Relaxed structures: In0.375Ga0.625As/In0.3125Al0.375Ga0.3125As on In0.375Ga0.625As(001)

Each layer is strained to the substrate's lattice, and an alloy is one quasirandom cell.

Bulk In0.3125Al0.375Ga0.3125As, strained in its (001) plane (6 Al, 16 As, 5 Ga and 5 In atoms), relaxed in r2SCAN+rVV10:
32
Lattice="8.2222 0 0 0 8.2222 0 0 0 11.5391" pbc="T T T"
Ga 0.029 4.112 0.723
Ga 4.079 4.112 0.722
Al 0.027 8.221 0.721
Ga 4.077 8.22 0.722
As 6.166 8.131 2.031
As 2.049 0.012 2.14
As 6.177 4.199 2.057
As 2.04 4.101 2.165
Al 2.039 2.04 3.53
In 6.19 2.04 3.532
Al 2.04 6.184 3.531
Ga 6.181 6.182 3.519
As 4.006 2.057 4.934
As 4.112 6.168 4.872
As 0.115 1.957 5.025
As 0 6.264 4.959
Al 0.031 -0.001 6.492
In 0.036 4.116 6.485
In 4.078 4.118 6.491
In 4.08 8.217 6.496
As 6.263 0.098 7.935
As 6.168 4.016 8.022
As 1.955 8.209 8.045
As 2.057 4.119 8.136
Al 2.041 6.181 9.449
Al 2.039 2.038 9.453
Ga 6.182 2.04 9.454
In 6.183 6.188 9.45
As 4.109 2.041 10.845
As 0.001 2.053 10.87
As 0.109 6.17 10.924
As 4.008 6.177 10.897

A superlattice of the two layers (9 Al, 48 As, 24 Ga and 15 In atoms), relaxed in r2SCAN:
96
Lattice="8.2222 0 0 0 8.2222 0 0 0 34.7629" pbc="T T T"
Ga 0.011 4.181 0.622
Ga 4.1 4.171 0.632
Ga 4.099 8.151 0.646
In 0.01 8.157 0.678
As 2.057 4.231 2.027
As 6.166 4.21 1.999
As 6.05 8.119 2.124
As 2.172 8.102 2.152
In 2.098 2.094 3.547
In 6.124 2.093 3.548
Ga 2.094 6.123 3.588
Ga 6.128 6.123 3.553
As 8.215 6.159 4.907
As 4.119 6.056 5.032
As 0 2.048 5.065
As 4.111 2.164 5.191
Ga 4.114 4.148 6.601
In 8.22 4.145 6.585
In 4.114 8.185 6.594
In 8.22 8.175 6.59
As 2.157 4.128 8.086
As 6.065 4.126 8.09
As 2.056 8.215 8.2
As 6.166 8.216 8.204
Ga 2.092 2.094 9.523
Ga 6.131 2.094 9.524
Ga 2.091 6.136 9.516
Ga 6.131 6.136 9.517
As 0 6.064 10.822
As -0.001 2.171 10.866
As 4.112 6.164 10.938
As 4.113 2.057 10.982
Ga 4.113 4.139 12.349
Ga 8.221 4.148 12.332
In 8.22 8.203 12.32
Ga 4.112 8.19 12.357
As 2.054 4.188 13.724
As 6.168 4.195 13.733
As 2.144 8.143 13.811
As 6.078 8.137 13.82
Ga 2.074 6.139 15.223
Ga 6.149 6.14 15.248
In 2.076 2.081 15.284
In 6.147 2.081 15.282
As 0.017 6.163 16.619
As 4.095 6.134 16.668
As 4.113 2.079 16.902
As 8.22 2.062 16.854
Ga 0.016 4.178 18.12
Al 0.018 8.162 18.097
Ga 4.095 8.158 18.124
Ga 4.093 4.174 18.193
As 6.178 8.096 19.45
As 6.195 4.23 19.509
As 2.044 8.181 19.525
As 2.023 4.147 19.583
Al 2.033 2.032 20.9
In 6.198 2.031 20.934
Al 2.034 6.188 20.986
Ga 6.19 6.187 20.983
As 3.997 2.054 22.33
As 4.11 6.171 22.322
As 0.125 1.952 22.432
As 0.004 6.268 22.419
Al 0.034 0.01 23.927
In 4.074 0.008 23.931
In 0.038 4.105 23.92
In 4.073 4.106 23.924
As 6.265 0.102 25.367
As 6.167 4.012 25.464
As 1.95 8.213 25.485
As 2.054 4.117 25.583
Al 2.032 2.034 26.899
Ga 6.186 2.033 26.898
Al 2.033 6.187 26.9
In 6.191 6.193 26.898
As 0.002 2.045 28.329
As 4.106 2.024 28.275
As 4.006 6.195 28.342
As 0.111 6.176 28.402
Ga 4.074 0.009 29.734
Ga 0.033 4.1 29.732
Ga 4.079 4.101 29.66
Al 0.028 0.009 29.753
As 6.14 4.179 31.019
As 2.087 4.076 31.141
As 6.159 8.148 31.064
As 2.054 0.035 31.189
Al 2.072 6.149 32.5
Ga 6.139 6.147 32.487
Al 2.081 2.073 32.602
In 6.144 2.07 32.57
As 8.216 6.083 33.833
As 4.108 6.162 33.916
As 0.092 2.144 34.028
As 4.024 2.049 34.11
